Relaxed surfaces of ZrBa2O4 (I4/mmm)

Miller indices refer to the conventional cell with roughly a = 4.2 Å, c = 13.4 Å. A slab's termination, or an adsorbate's site, needn't be the most stable one. Unless it was free, the lattice is the bulk crystal's, which may come from another functional.

A (001) slab (4 Ba, 8 O and 2 Zr atoms), relaxed in r2SCAN:
14
Lattice="4.1961 0 0 0 4.1961 0 0 0 26.7728" pbc="T T F"
O 0 0 7.931
Ba 2.098 2.098 8.048
Zr 0 0 9.994
O 2.098 0 9.997
O 0 2.098 9.997
Ba 2.098 2.098 12.016
O 0 0 12.141
O 2.098 2.098 14.632
Ba 0 0 14.757
O 2.098 0 16.776
O 0 2.098 16.776
Zr 2.098 2.098 16.779
Ba 0 0 18.725
O 2.098 2.098 18.842
